Relaxed structures from a DFT study of interstitial H at the (112)[1-10] symmetric tilt grain boundary in C11b WSi2

They can include metastable forms and reference structures, such as a clean host or a free molecule. Learned potentials proposed many of the starting structures, and made any amorphous part.

A periodic cell (HSi112W56), relaxed in r2SCAN with the first 20 atoms held:
169
Lattice="9.0838 0 0 4.5419 9.0292 0 0 0 28.2656" pbc="T T T"
W 1.135 0.499 0
W 5.677 0.499 0
W 5.677 5.014 0
W 10.219 5.014 0
Si 3.406 3.992 1.119
Si 7.948 3.992 1.119
Si 7.948 8.506 1.119
Si 12.49 8.506 1.119
Si 5.677 2.716 1.341
Si 10.219 2.716 1.341
Si 5.677 7.231 1.341
Si 10.219 7.231 1.341
Si 5.677 2.716 26.925
Si 10.219 2.716 26.925
Si 5.677 7.231 26.925
Si 10.219 7.231 26.925
Si 3.406 3.992 27.147
Si 7.948 3.992 27.147
Si 7.948 8.506 27.147
Si 12.49 8.506 27.147
W 3.406 1.677 2.211
W 7.947 1.677 2.211
W 3.406 6.192 2.211
W 7.947 6.192 2.211
Si 1.135 0.54 2.76
Si 5.676 0.54 2.76
Si 5.676 5.055 2.76
Si 10.218 5.055 2.76
Si 3.405 3.943 3.555
Si 7.947 3.943 3.555
Si 7.947 8.457 3.555
Si 12.489 8.457 3.555
W 5.676 2.807 4.097
W 10.218 2.807 4.097
W 5.676 7.322 4.097
W 10.218 7.322 4.097
Si 3.405 1.687 4.755
Si 7.947 1.687 4.756
Si 3.405 6.202 4.756
Si 7.947 6.201 4.756
Si 1.133 0.546 5.417
Si 5.675 0.546 5.418
Si 5.675 5.061 5.419
Si 10.217 5.061 5.419
W 3.404 3.948 6.103
W 7.946 3.948 6.103
W 7.946 8.462 6.103
W 12.488 8.463 6.103
Si 5.675 2.828 6.712
Si 10.216 2.828 6.713
Si 5.675 7.342 6.713
Si 10.216 7.342 6.713
Si 3.404 1.688 7.406
Si 7.945 1.689 7.408
Si 3.404 6.203 7.409
Si 7.945 6.203 7.409
W 1.133 0.57 8.022
W 5.673 0.569 8.024
W 5.674 5.084 8.025
W 10.216 5.084 8.026
Si 3.403 3.969 8.701
Si 7.945 3.971 8.703
Si 7.946 8.485 8.704
Si 12.488 8.485 8.699
Si 5.677 2.831 9.363
Si 10.213 2.831 9.368
Si 5.675 7.343 9.368
Si 10.215 7.343 9.365
W 3.402 1.711 10.033
W 7.942 1.71 10.03
W 3.404 6.225 10.033
W 7.944 6.226 10.034
Si 1.15 0.571 10.556
Si 5.67 0.571 10.566
Si 5.673 5.089 10.57
Si 10.215 5.089 10.572
Si 12.476 8.48 11.341
Si 3.398 3.984 11.364
Si 7.948 3.982 11.357
Si 7.94 8.491 11.373
W 5.671 2.845 11.909
W 10.208 2.83 11.919
W 5.675 7.359 11.921
W 10.217 7.351 11.919
Si 3.433 1.807 12.74
Si 7.888 1.831 12.782
Si 3.398 6.307 12.79
Si 7.951 6.305 12.781
Si 0.917 0.542 12.969
Si 5.674 0.522 13.007
Si 5.673 5.045 13.013
Si 10.218 5.032 13.014
H 2.238 0.695 14.13
W 3.411 4.013 14.132
W 7.946 4.024 14.132
W 8.051 8.501 14.133
W 12.451 8.531 14.133
Si 0.92 0.541 15.295
Si 5.674 0.522 15.258
Si 5.674 5.045 15.252
Si 10.218 5.032 15.252
Si 3.433 1.808 15.525
Si 7.889 1.83 15.483
Si 3.398 6.307 15.475
Si 7.951 6.305 15.484
W 10.208 2.83 16.346
W 5.675 7.359 16.344
W 10.217 7.351 16.346
W 5.671 2.845 16.356
Si 3.397 3.984 16.902
Si 7.948 3.981 16.909
Si 7.94 8.491 16.893
Si 12.477 8.48 16.924
Si 1.149 0.571 17.709
Si 5.67 0.571 17.699
Si 5.673 5.089 17.695
Si 10.215 5.089 17.694
W 3.402 1.711 18.232
W 7.942 1.71 18.236
W 3.404 6.225 18.233
W 7.944 6.226 18.231
Si 5.677 2.831 18.902
Si 10.213 2.831 18.898
Si 5.675 7.343 18.898
Si 10.215 7.343 18.9
Si 3.403 3.969 19.564
Si 7.945 3.971 19.563
Si 7.946 8.485 19.561
Si 12.488 8.485 19.566
W 1.133 0.57 20.243
W 5.673 0.569 20.241
W 5.673 5.084 20.241
W 10.216 5.084 20.239
Si 3.404 1.688 20.86
Si 7.945 1.689 20.857
Si 3.404 6.203 20.857
Si 7.945 6.203 20.857
Si 5.675 2.828 21.553
Si 10.216 2.828 21.552
Si 5.675 7.342 21.552
Si 10.216 7.342 21.553
W 3.404 3.948 22.162
W 7.946 3.948 22.162
W 7.946 8.462 22.162
W 12.488 8.463 22.163
Si 1.133 0.546 22.848
Si 5.675 0.546 22.847
Si 5.675 5.061 22.847
Si 10.217 5.061 22.846
Si 3.404 1.687 23.51
Si 7.947 1.687 23.51
Si 3.405 6.202 23.51
Si 7.947 6.202 23.51
W 5.676 2.807 24.169
W 10.218 2.807 24.169
W 5.676 7.322 24.168
W 10.218 7.322 24.168
Si 3.405 3.943 24.711
Si 7.947 3.943 24.711
Si 7.947 8.457 24.711
Si 12.489 8.457 24.711
Si 1.135 0.54 25.505
Si 5.676 0.54 25.505
Si 5.676 5.055 25.505
Si 10.218 5.055 25.505
W 3.406 1.677 26.055
W 7.947 1.677 26.055
W 3.406 6.192 26.054
W 7.947 6.192 26.054

A periodic cell (HSi112W56), relaxed in r2SCAN with the first 20 atoms held:
169
Lattice="9.0838 0 0 4.5419 9.0292 0 0 0 28.2656" pbc="T T T"
W 1.135 0.499 0
W 5.677 0.499 0
W 5.677 5.014 0
W 10.219 5.014 0
Si 3.406 3.992 1.119
Si 7.948 3.992 1.119
Si 7.948 8.506 1.119
Si 12.49 8.506 1.119
Si 5.677 2.716 1.341
Si 10.219 2.716 1.341
Si 5.677 7.231 1.341
Si 10.219 7.231 1.341
Si 5.677 2.716 26.925
Si 10.219 2.716 26.925
Si 5.677 7.231 26.925
Si 10.219 7.231 26.925
Si 3.406 3.992 27.147
Si 7.948 3.992 27.147
Si 7.948 8.506 27.147
Si 12.49 8.506 27.147
W 3.407 1.677 2.213
W 7.949 1.677 2.213
W 3.407 6.192 2.213
W 7.949 6.192 2.213
Si 1.136 0.54 2.761
Si 5.678 0.54 2.761
Si 5.678 5.055 2.761
Si 10.22 5.055 2.761
Si 3.407 3.943 3.557
Si 7.949 3.943 3.557
Si 7.949 8.457 3.556
Si 12.491 8.457 3.557
W 5.678 2.807 4.1
W 10.22 2.807 4.1
W 5.679 7.322 4.1
W 10.22 7.322 4.1
Si 3.408 1.687 4.757
Si 7.949 1.687 4.758
Si 3.408 6.202 4.758
Si 7.95 6.201 4.758
Si 1.137 0.546 5.422
Si 5.679 0.546 5.421
Si 5.679 5.061 5.421
Si 10.221 5.061 5.422
W 3.408 3.948 6.107
W 7.95 3.948 6.107
W 7.951 8.463 6.107
W 12.491 8.463 6.108
Si 5.679 2.828 6.715
Si 10.221 2.828 6.714
Si 5.679 7.341 6.715
Si 10.221 7.343 6.716
Si 3.409 1.688 7.409
Si 7.95 1.689 7.411
Si 3.408 6.203 7.412
Si 7.95 6.203 7.411
W 1.138 0.57 8.03
W 5.681 0.571 8.031
W 5.678 5.084 8.029
W 10.221 5.083 8.035
Si 3.41 3.971 8.708
Si 7.949 3.971 8.707
Si 7.95 8.484 8.705
Si 12.493 8.486 8.707
Si 5.679 2.83 9.369
Si 10.226 2.823 9.352
Si 5.677 7.344 9.371
Si 10.219 7.345 9.369
W 3.401 1.714 10.038
W 7.962 1.717 10.043
W 3.404 6.223 10.038
W 7.951 6.223 10.036
Si 1.135 0.578 10.578
Si 5.68 0.573 10.571
Si 5.679 5.089 10.574
Si 10.223 5.089 10.578
Si 3.411 3.98 11.373
Si 7.946 3.977 11.367
Si 7.944 8.486 11.361
Si 12.489 8.491 11.367
W 5.684 2.838 11.915
W 5.673 7.35 11.916
W 10.214 7.361 11.912
W 10.225 2.844 11.982
Si 3.463 1.761 12.743
Si 7.937 1.798 12.794
Si 3.397 6.313 12.787
Si 7.928 6.324 12.791
Si 1.12 0.503 13.018
Si 5.696 0.52 13.016
Si 5.661 5.04 13.016
Si 10.174 5.092 13.018
H 1.688 2.901 13.767
W 3.356 3.997 14.118
W 7.922 4.022 14.125
W 7.932 8.546 14.126
W 12.484 8.535 14.131
Si 1.123 0.523 15.26
Si 5.674 0.528 15.254
Si 5.677 5.048 15.254
Si 10.197 5.062 15.258
Si 3.423 1.787 15.498
Si 7.94 1.804 15.477
Si 3.401 6.312 15.479
Si 7.934 6.324 15.477
W 5.675 2.844 16.345
W 10.216 2.848 16.335
W 5.671 7.356 16.348
W 10.213 7.358 16.346
Si 3.401 3.978 16.898
Si 7.944 3.979 16.901
Si 7.942 8.491 16.902
Si 12.483 8.493 16.898
Si 1.132 0.576 17.695
Si 5.675 0.576 17.695
Si 5.673 5.09 17.694
Si 10.216 5.091 17.695
W 3.403 1.712 18.229
W 7.946 1.713 18.228
W 3.402 6.225 18.227
W 7.944 6.226 18.231
Si 5.674 2.832 18.895
Si 10.217 2.831 18.894
Si 5.673 7.346 18.896
Si 10.215 7.346 18.895
Si 3.404 3.972 19.558
Si 7.945 3.971 19.559
Si 7.945 8.486 19.56
Si 12.487 8.486 19.559
W 1.133 0.571 20.238
W 5.675 0.571 20.237
W 5.674 5.085 20.238
W 10.217 5.085 20.237
Si 3.404 1.69 20.855
Si 7.946 1.69 20.854
Si 3.404 6.204 20.854
Si 7.946 6.204 20.854
Si 5.675 2.829 21.55
Si 10.217 2.829 21.55
Si 5.675 7.343 21.55
Si 10.217 7.343 21.549
W 3.404 3.949 22.16
W 7.946 3.949 22.16
W 7.946 8.463 22.16
W 12.488 8.464 22.159
Si 1.134 0.547 22.844
Si 5.676 0.547 22.844
Si 5.676 5.062 22.844
Si 10.217 5.062 22.844
Si 3.405 1.688 23.508
Si 7.947 1.688 23.508
Si 3.405 6.202 23.507
Si 7.947 6.202 23.508
W 5.676 2.808 24.167
W 10.218 2.808 24.166
W 5.676 7.322 24.167
W 10.218 7.322 24.167
Si 3.405 3.943 24.709
Si 7.947 3.943 24.709
Si 7.947 8.458 24.709
Si 12.489 8.458 24.709
Si 1.135 0.541 25.503
Si 5.676 0.541 25.503
Si 5.676 5.056 25.503
Si 10.218 5.056 25.503
W 3.405 1.678 26.053
W 7.947 1.678 26.053
W 3.406 6.192 26.053
W 7.947 6.192 26.053

A slab (HSi112W56), relaxed in r2SCAN with the first 20 atoms held:
169
Lattice="9.0838 0 0 4.5419 9.0292 0 0 0 40.47" pbc="T T F"
Si 5.676 2.762 17.906
Si 10.218 2.762 17.906
Si 5.676 7.276 17.906
Si 10.218 7.276 17.906
Si 3.405 4.038 18.129
Si 7.947 4.038 18.129
Si 7.947 8.552 18.129
Si 12.489 8.552 18.129
W 1.134 0.542 19.252
W 5.676 0.542 19.252
W 5.676 5.057 19.252
W 10.218 5.057 19.252
Si 3.405 4.036 20.371
Si 7.947 4.036 20.371
Si 7.947 8.551 20.371
Si 12.489 8.551 20.371
Si 5.676 2.761 20.596
Si 10.218 2.761 20.596
Si 5.676 7.275 20.596
Si 10.218 7.275 20.596
H 10.215 3.561 5.773
Si 3.408 2.192 6.512
Si 7.937 2.193 6.512
Si 3.397 6.749 6.489
Si 7.949 6.75 6.489
W 10.215 2.809 7.334
W 5.673 2.807 7.383
W 5.673 7.319 7.374
W 10.214 7.347 7.377
Si 3.408 4.005 7.976
Si 7.938 4.005 7.976
Si 7.942 8.527 7.989
Si 12.487 8.527 7.99
Si 1.131 0.589 8.464
Si 5.673 0.599 8.495
Si 5.673 5.105 8.489
Si 10.215 5.114 8.461
W 3.394 1.741 9.262
W 7.952 1.741 9.262
W 3.402 6.253 9.259
W 7.945 6.253 9.259
Si 5.673 2.85 9.888
Si 10.215 2.86 9.892
Si 5.673 7.367 9.882
Si 10.215 7.367 9.885
Si 3.401 3.996 10.532
Si 7.946 3.996 10.532
Si 7.94 8.511 10.537
Si 12.49 8.511 10.537
W 1.132 0.597 11.219
W 5.673 0.605 11.209
W 5.674 5.119 11.209
W 10.215 5.12 11.21
Si 3.399 1.728 11.836
Si 7.948 1.727 11.836
Si 3.402 6.242 11.839
Si 7.945 6.242 11.839
Si 5.674 2.86 12.528
Si 10.216 2.861 12.526
Si 5.674 7.378 12.527
Si 10.216 7.377 12.527
W 3.404 3.991 13.151
W 7.944 3.991 13.151
W 7.948 8.504 13.153
W 12.483 8.504 13.153
Si 1.132 0.592 13.812
Si 5.674 0.592 13.812
Si 5.674 5.107 13.814
Si 10.216 5.107 13.813
Si 3.404 1.727 14.492
Si 7.945 1.727 14.491
Si 3.403 6.243 14.49
Si 7.945 6.243 14.49
W 5.675 2.853 15.151
W 10.217 2.852 15.151
W 5.675 7.368 15.152
W 10.216 7.366 15.154
Si 3.404 3.988 15.691
Si 7.946 3.988 15.691
Si 7.946 8.502 15.692
Si 12.487 8.502 15.692
Si 1.133 0.586 16.481
Si 5.675 0.586 16.48
Si 5.675 5.101 16.48
Si 10.217 5.101 16.48
W 3.404 1.722 17.04
W 7.946 1.722 17.04
W 3.405 6.237 17.039
W 7.946 6.237 17.039
W 3.405 1.721 21.464
W 7.947 1.721 21.464
W 3.405 6.235 21.464
W 7.947 6.235 21.464
Si 1.134 0.585 22.018
Si 5.676 0.585 22.018
Si 5.676 5.099 22.018
Si 10.218 5.099 22.018
Si 3.405 3.987 22.809
Si 7.947 3.987 22.809
Si 7.947 8.502 22.809
Si 12.489 8.502 22.809
W 5.676 2.852 23.352
W 10.218 2.852 23.352
W 5.676 7.366 23.352
W 10.218 7.366 23.352
Si 3.405 1.73 24.01
Si 7.947 1.73 24.01
Si 3.405 6.245 24.01
Si 7.947 6.245 24.01
Si 1.134 0.592 24.683
Si 5.676 0.592 24.683
Si 5.676 5.107 24.683
Si 10.218 5.107 24.683
W 3.405 3.993 25.355
W 7.947 3.993 25.355
W 7.947 8.507 25.355
W 12.489 8.507 25.355
Si 5.676 2.869 25.975
Si 10.218 2.869 25.975
Si 5.676 7.384 25.975
Si 10.218 7.384 25.975
Si 3.405 1.732 26.66
Si 7.947 1.732 26.66
Si 3.405 6.247 26.66
Si 7.947 6.247 26.66
W 1.134 0.613 27.294
W 5.676 0.613 27.294
W 5.676 5.128 27.294
W 10.218 5.128 27.294
Si 3.405 4.001 27.957
Si 7.947 4.001 27.957
Si 7.947 8.516 27.957
Si 12.489 8.516 27.957
Si 5.676 2.864 28.621
Si 10.218 2.864 28.621
Si 5.676 7.379 28.621
Si 10.218 7.379 28.621
W 3.405 1.742 29.259
W 7.947 1.742 29.259
W 3.405 6.257 29.259
W 7.947 6.257 29.259
Si 1.134 0.618 29.922
Si 5.676 0.618 29.922
Si 5.676 5.133 29.922
Si 10.218 5.133 29.922
Si 3.405 3.991 30.586
Si 7.947 3.991 30.586
Si 7.947 8.506 30.586
Si 12.489 8.506 30.586
W 5.676 2.877 31.201
W 10.218 2.877 31.201
W 5.676 7.392 31.201
W 10.218 7.392 31.201
Si 3.405 1.74 31.984
Si 7.947 1.74 31.984
Si 3.405 6.255 31.984
Si 7.947 6.255 31.984
Si 1.134 0.633 32.476
Si 5.676 0.633 32.476
Si 5.676 5.148 32.476
Si 10.218 5.148 32.476
W 3.405 3.952 33.093
W 7.947 3.952 33.093
W 7.947 8.467 33.093
W 12.489 8.467 33.093
Si 5.676 3.355 33.966
Si 10.217 3.355 33.966
Si 5.676 7.87 33.966
Si 10.217 7.87 33.966

A slab (HSi112W56), relaxed in r2SCAN with the first 20 atoms held:
169
Lattice="9.0838 0 0 4.5419 9.0292 0 0 0 40.47" pbc="T T F"
Si 5.676 2.762 17.906
Si 10.218 2.762 17.906
Si 5.676 7.276 17.906
Si 10.218 7.276 17.906
Si 3.405 4.038 18.129
Si 7.947 4.038 18.129
Si 7.947 8.552 18.129
Si 12.489 8.552 18.129
W 1.134 0.542 19.252
W 5.676 0.542 19.252
W 5.676 5.057 19.252
W 10.218 5.057 19.252
Si 3.405 4.036 20.371
Si 7.947 4.036 20.371
Si 7.947 8.551 20.371
Si 12.489 8.551 20.371
Si 5.676 2.761 20.596
Si 10.218 2.761 20.596
Si 5.676 7.275 20.596
Si 10.218 7.275 20.596
Si 3.406 2.214 6.5
Si 7.948 2.214 6.5
Si 3.406 6.728 6.5
Si 7.948 6.728 6.5
W 5.677 2.813 7.373
W 10.219 2.813 7.373
W 5.677 7.328 7.373
W 10.219 7.328 7.373
Si 3.407 4.011 7.985
Si 7.949 4.011 7.985
Si 7.949 8.525 7.985
Si 12.491 8.525 7.985
Si 1.136 0.601 8.484
Si 5.678 0.601 8.484
Si 5.678 5.116 8.484
Si 10.22 5.116 8.484
W 3.407 1.74 9.261
W 7.949 1.74 9.261
W 3.407 6.255 9.261
W 7.949 6.255 9.261
Si 5.678 2.853 9.884
Si 10.22 2.853 9.884
Si 5.678 7.368 9.884
Si 10.22 7.368 9.884
Si 3.407 3.996 10.536
Si 7.949 3.996 10.536
Si 7.949 8.511 10.536
Si 12.491 8.511 10.536
W 1.136 0.605 11.209
W 5.678 0.605 11.209
W 5.678 5.119 11.209
W 10.22 5.119 11.209
Si 3.407 1.729 11.84
Si 7.948 1.729 11.84
Si 3.407 6.243 11.84
Si 7.948 6.243 11.84
Si 5.678 2.862 12.527
Si 10.219 2.862 12.527
Si 5.678 7.376 12.527
Si 10.219 7.376 12.527
W 3.406 3.992 13.15
W 7.948 3.992 13.15
W 7.948 8.507 13.15
W 12.49 8.507 13.15
Si 1.135 0.593 13.813
Si 5.677 0.593 13.813
Si 5.677 5.108 13.813
Si 10.219 5.108 13.813
Si 3.406 1.728 14.491
Si 7.948 1.728 14.491
Si 3.406 6.243 14.491
Si 7.948 6.243 14.491
W 5.677 2.853 15.15
W 10.219 2.853 15.15
W 5.677 7.368 15.15
W 10.219 7.368 15.15
Si 3.406 3.989 15.691
Si 7.948 3.989 15.691
Si 7.948 8.503 15.691
Si 12.489 8.503 15.691
Si 1.135 0.586 16.48
Si 5.677 0.586 16.48
Si 5.677 5.101 16.48
Si 10.218 5.101 16.48
W 3.405 1.722 17.039
W 7.947 1.722 17.039
W 3.406 6.237 17.039
W 7.947 6.237 17.039
W 3.404 1.721 21.464
W 7.946 1.721 21.464
W 3.404 6.236 21.464
W 7.946 6.236 21.464
Si 1.133 0.585 22.018
Si 5.675 0.585 22.018
Si 5.675 5.099 22.018
Si 10.217 5.099 22.018
Si 3.403 3.987 22.809
Si 7.945 3.987 22.809
Si 7.945 8.502 22.809
Si 12.487 8.502 22.808
W 5.674 2.851 23.352
W 10.216 2.851 23.352
W 5.674 7.366 23.352
W 10.216 7.366 23.352
Si 3.403 1.73 24.011
Si 7.945 1.73 24.011
Si 3.403 6.245 24.011
Si 7.945 6.244 24.011
Si 1.131 0.592 24.684
Si 5.674 0.592 24.684
Si 5.673 5.106 24.684
Si 10.215 5.106 24.684
W 3.402 3.992 25.355
W 7.944 3.992 25.355
W 7.944 8.507 25.354
W 12.486 8.505 25.352
Si 5.673 2.868 25.976
Si 10.215 2.869 25.976
Si 5.672 7.384 25.976
Si 10.215 7.384 25.976
Si 3.401 1.731 26.662
Si 7.943 1.731 26.662
Si 3.401 6.246 26.661
Si 7.943 6.246 26.66
W 1.127 0.61 27.29
W 5.676 0.61 27.29
W 5.673 5.127 27.293
W 10.214 5.127 27.293
Si 3.401 4.001 27.959
Si 7.943 4 27.957
Si 7.943 8.518 27.958
Si 12.485 8.516 27.958
Si 5.668 2.863 28.625
Si 10.217 2.863 28.625
Si 5.671 7.378 28.622
Si 10.214 7.378 28.622
W 3.401 1.734 29.249
W 7.943 1.743 29.259
W 3.401 6.258 29.258
W 7.943 6.257 29.259
Si 1.134 0.618 29.922
Si 5.668 0.618 29.922
Si 5.67 5.133 29.926
Si 10.215 5.133 29.926
Si 3.4 3.999 30.577
Si 7.942 3.989 30.582
Si 7.942 8.506 30.588
Si 12.484 8.506 30.585
W 5.663 2.879 31.2
W 10.222 2.879 31.2
W 5.671 7.391 31.203
W 10.214 7.391 31.204
Si 3.4 1.728 32.005
Si 7.942 1.74 31.976
Si 7.942 6.246 31.979
Si 3.4 6.254 32.008
Si 1.131 0.635 32.472
Si 5.669 0.636 32.472
Si 5.676 5.143 32.485
Si 10.208 5.143 32.485
W 3.4 3.947 33.132
W 7.941 3.948 33.084
W 7.942 8.459 33.094
W 12.484 8.486 33.09
Si 5.677 3.333 33.953
Si 10.206 3.332 33.952
Si 5.665 7.89 33.977
Si 10.218 7.892 33.978
H 3.4 4.699 34.694

A slab (HSi112W56), relaxed in r2SCAN with the first 20 atoms held:
169
Lattice="9.0838 0 0 4.5419 9.0292 0 0 0 40.47" pbc="T T F"
Si 5.676 2.762 17.906
Si 10.218 2.762 17.906
Si 5.676 7.276 17.906
Si 10.218 7.276 17.906
Si 3.405 4.038 18.129
Si 7.947 4.038 18.129
Si 7.947 8.552 18.129
Si 12.489 8.552 18.129
W 1.134 0.542 19.252
W 5.676 0.542 19.252
W 5.676 5.057 19.252
W 10.218 5.057 19.252
Si 3.405 4.036 20.371
Si 7.947 4.036 20.371
Si 7.947 8.551 20.371
Si 12.489 8.551 20.371
Si 5.676 2.761 20.596
Si 10.218 2.761 20.596
Si 5.676 7.275 20.596
Si 10.218 7.275 20.596
Si 3.381 2.261 6.498
Si 7.97 2.261 6.498
Si 3.405 6.719 6.502
Si 7.947 6.72 6.502
H 5.677 1.078 6.782
W 5.676 2.77 7.374
W 10.218 2.84 7.372
W 5.676 7.338 7.37
W 10.218 7.306 7.378
Si 3.427 4.037 7.985
Si 7.926 4.037 7.985
Si 7.943 8.521 7.982
Si 12.494 8.521 7.982
Si 1.134 0.618 8.476
Si 5.676 0.567 8.516
Si 5.676 5.145 8.496
Si 10.218 5.121 8.496
W 3.427 1.742 9.243
W 7.926 1.742 9.243
W 3.408 6.258 9.266
W 7.945 6.258 9.266
Si 5.676 2.852 9.896
Si 10.219 2.857 9.875
Si 5.677 7.376 9.884
Si 10.218 7.359 9.893
Si 3.404 3.996 10.54
Si 7.949 3.996 10.54
Si 7.947 8.514 10.537
Si 12.49 8.514 10.537
W 1.135 0.612 11.197
W 5.677 0.603 11.211
W 5.677 5.12 11.207
W 10.219 5.117 11.212
Si 3.407 1.729 11.837
Si 7.947 1.729 11.836
Si 3.407 6.245 11.844
Si 7.946 6.245 11.844
Si 5.676 2.863 12.529
Si 10.218 2.862 12.527
Si 5.677 7.38 12.527
Si 10.218 7.378 12.53
W 3.406 3.992 13.148
W 7.947 3.992 13.148
W 7.947 8.508 13.15
W 12.49 8.508 13.15
Si 1.135 0.594 13.811
Si 5.676 0.593 13.817
Si 5.676 5.108 13.815
Si 10.218 5.108 13.815
Si 3.405 1.728 14.491
Si 7.947 1.728 14.491
Si 3.406 6.243 14.492
Si 7.947 6.243 14.492
W 5.676 2.854 15.15
W 10.218 2.853 15.148
W 5.676 7.368 15.149
W 10.218 7.368 15.15
Si 3.405 3.989 15.692
Si 7.947 3.989 15.692
Si 7.947 8.504 15.692
Si 12.489 8.504 15.692
Si 1.135 0.586 16.479
Si 5.676 0.586 16.481
Si 5.676 5.101 16.48
Si 10.218 5.1 16.48
W 3.405 1.722 17.038
W 7.948 1.722 17.039
W 3.405 6.237 17.039
W 7.947 6.237 17.039
W 3.405 1.721 21.464
W 7.947 1.721 21.464
W 3.405 6.235 21.464
W 7.947 6.235 21.464
Si 1.134 0.585 22.018
Si 5.676 0.585 22.018
Si 5.676 5.1 22.018
Si 10.218 5.1 22.018
Si 3.405 3.987 22.809
Si 7.947 3.987 22.809
Si 7.947 8.502 22.809
Si 12.489 8.502 22.809
W 5.676 2.852 23.352
W 10.218 2.852 23.352
W 5.676 7.366 23.352
W 10.218 7.366 23.352
Si 3.405 1.73 24.01
Si 7.947 1.73 24.01
Si 3.405 6.245 24.01
Si 7.947 6.245 24.01
Si 1.134 0.593 24.683
Si 5.676 0.593 24.683
Si 5.676 5.107 24.683
Si 10.218 5.107 24.683
W 3.405 3.993 25.355
W 7.947 3.993 25.355
W 7.947 8.508 25.355
W 12.489 8.508 25.355
Si 5.676 2.869 25.975
Si 10.218 2.869 25.975
Si 5.676 7.384 25.975
Si 10.218 7.384 25.975
Si 3.405 1.732 26.66
Si 7.947 1.732 26.66
Si 3.405 6.247 26.66
Si 7.947 6.247 26.66
W 1.134 0.614 27.293
W 5.676 0.614 27.293
W 5.676 5.128 27.293
W 10.218 5.128 27.293
Si 3.405 4.002 27.957
Si 7.947 4.002 27.957
Si 7.947 8.517 27.957
Si 12.489 8.517 27.957
Si 5.676 2.865 28.621
Si 10.218 2.865 28.621
Si 5.676 7.379 28.621
Si 10.218 7.379 28.621
W 3.405 1.743 29.259
W 7.947 1.743 29.259
W 3.405 6.258 29.259
W 7.947 6.258 29.259
Si 1.134 0.619 29.922
Si 5.676 0.619 29.922
Si 5.676 5.134 29.922
Si 10.218 5.134 29.922
Si 3.405 3.992 30.585
Si 7.947 3.992 30.585
Si 7.947 8.507 30.585
Si 12.489 8.507 30.585
W 5.676 2.878 31.201
W 10.218 2.878 31.201
W 5.676 7.393 31.201
W 10.218 7.393 31.201
Si 3.405 1.741 31.984
Si 7.947 1.741 31.984
Si 3.405 6.256 31.984
Si 7.947 6.256 31.984
Si 1.134 0.634 32.476
Si 5.676 0.634 32.476
Si 5.676 5.149 32.476
Si 10.218 5.149 32.476
W 3.405 3.953 33.093
W 7.947 3.953 33.093
W 7.947 8.468 33.093
W 12.489 8.468 33.093
Si 5.676 3.356 33.966
Si 10.217 3.356 33.966
Si 5.676 7.871 33.966
Si 10.217 7.871 33.966
